Relaxed structures: Pm-3m TaIr3(100) on Im-3m Fe(100)

1 cell of TaIr3(100) on 2 of Fe(100), with [001] along [01-1]; the film is strained by +3.9% and +3.9% in the plane and −2.5% along its normal. The learned potential PET-MAD placed the film on the substrate, for up to three pairs of terminations. DFT then relaxed up to 6 Å on each side of the interface, with the rest of the substrate held and the rest of the film rigid, and the same atoms of each slab alone.

The interface (18 Fe, 9 Ir and 3 Ta atoms), relaxed in r2SCAN+rVV10:
30
Lattice="2.855 2.855 0 -2.855 2.855 0 0 0 35.84" pbc="T T F"
Fe 0 0 6.676
Fe 0 2.855 6.676
Fe -1.427 1.427 8.103
Fe 1.427 1.427 8.103
Fe 0 0 9.531
Fe 0 2.855 9.531
Fe -1.427 1.427 10.958
Fe 1.427 1.427 10.958
Fe 0 0 12.386
Fe 0 2.855 12.386
Fe -1.428 1.428 13.807
Fe 1.427 1.428 13.817
Fe -0.001 0.001 15.253
Fe -0.001 2.856 15.253
Fe -1.429 1.428 16.686
Fe 1.427 1.428 16.73
Fe -0.002 0.002 18.086
Fe -0.002 2.857 18.086
Ir 1.424 4.285 19.703
Ta 1.424 1.43 19.925
Ir -0.003 2.858 21.655
Ir 2.852 2.858 21.655
Ir -1.431 1.431 23.553
Ta 1.424 1.43 23.622
Ir -0.003 2.858 25.418
Ir 2.851 2.858 25.419
Ta 1.425 1.431 27.415
Ir 1.425 4.282 27.358
Ir 0.001 0.002 29.102
Ir -0.003 2.855 29.103

The strained slab of Pm-3m TaIr3(100) alone (9 Ir and 3 Ta atoms), relaxed in r2SCAN+rVV10:
12
Lattice="2.855 2.855 0 -2.855 2.855 0 0 0 22.4" pbc="T T F"
Ir 1.424 4.285 6.619
Ta 1.422 1.436 6.675
Ir -0.004 0.005 8.398
Ir -0.005 2.86 8.398
Ir -1.432 1.433 10.333
Ta 1.423 1.433 10.378
Ir -0.005 0.005 12.17
Ir -0.004 2.86 12.168
Ir 1.424 4.284 14.108
Ta 1.424 1.433 14.165
Ir 0 0.004 15.853
Ir -0.004 2.857 15.853

The interface (18 Fe, 9 Ir and 3 Ta atoms), relaxed in r2SCAN+rVV10:
30
Lattice="2.855 2.855 0 -2.855 2.855 0 0 0 35.84" pbc="T T F"
Fe 0 0 6.643
Fe 0 2.855 6.643
Fe -1.427 1.427 8.071
Fe 1.427 1.427 8.071
Fe 0 0 9.498
Fe 0 2.855 9.498
Fe -1.427 1.427 10.926
Fe 1.427 1.427 10.926
Fe 0 0 12.353
Fe 0 2.855 12.353
Fe -1.428 1.428 13.785
Fe 1.427 1.427 13.785
Fe 0 0 15.234
Fe 0 2.855 15.226
Fe 1.427 1.428 16.66
Fe 1.427 4.283 16.66
Fe -0.001 2.856 18.106
Fe 2.854 2.855 18.073
Ir 1.426 1.428 19.704
Ir 1.426 4.283 19.704
Ta 2.853 2.856 21.532
Ir -0.002 2.856 21.596
Ir -1.429 1.429 23.494
Ir 1.426 1.428 23.494
Ta 2.85 2.857 25.304
Ir 0.001 2.856 25.369
Ir -1.429 1.43 27.3
Ir 1.426 1.428 27.299
Ta -0.002 0.004 29.052
Ir 0.001 2.854 29.113

The strained slab of Pm-3m TaIr3(100) alone (9 Ir and 3 Ta atoms), relaxed in r2SCAN+rVV10:
12
Lattice="2.855 2.855 0 -2.855 2.855 0 0 0 22.4" pbc="T T F"
Ir 1.425 1.429 6.604
Ir 1.425 4.284 6.604
Ta 2.852 2.857 8.233
Ir -0.003 2.857 8.323
Ir -1.43 1.43 10.272
Ir 1.425 1.429 10.272
Ta 2.849 2.857 12.043
Ir 0 2.856 12.109
Ir -1.43 1.431 14.039
Ir 1.425 1.429 14.038
Ta -0.003 0.005 15.792
Ir 0 2.854 15.852
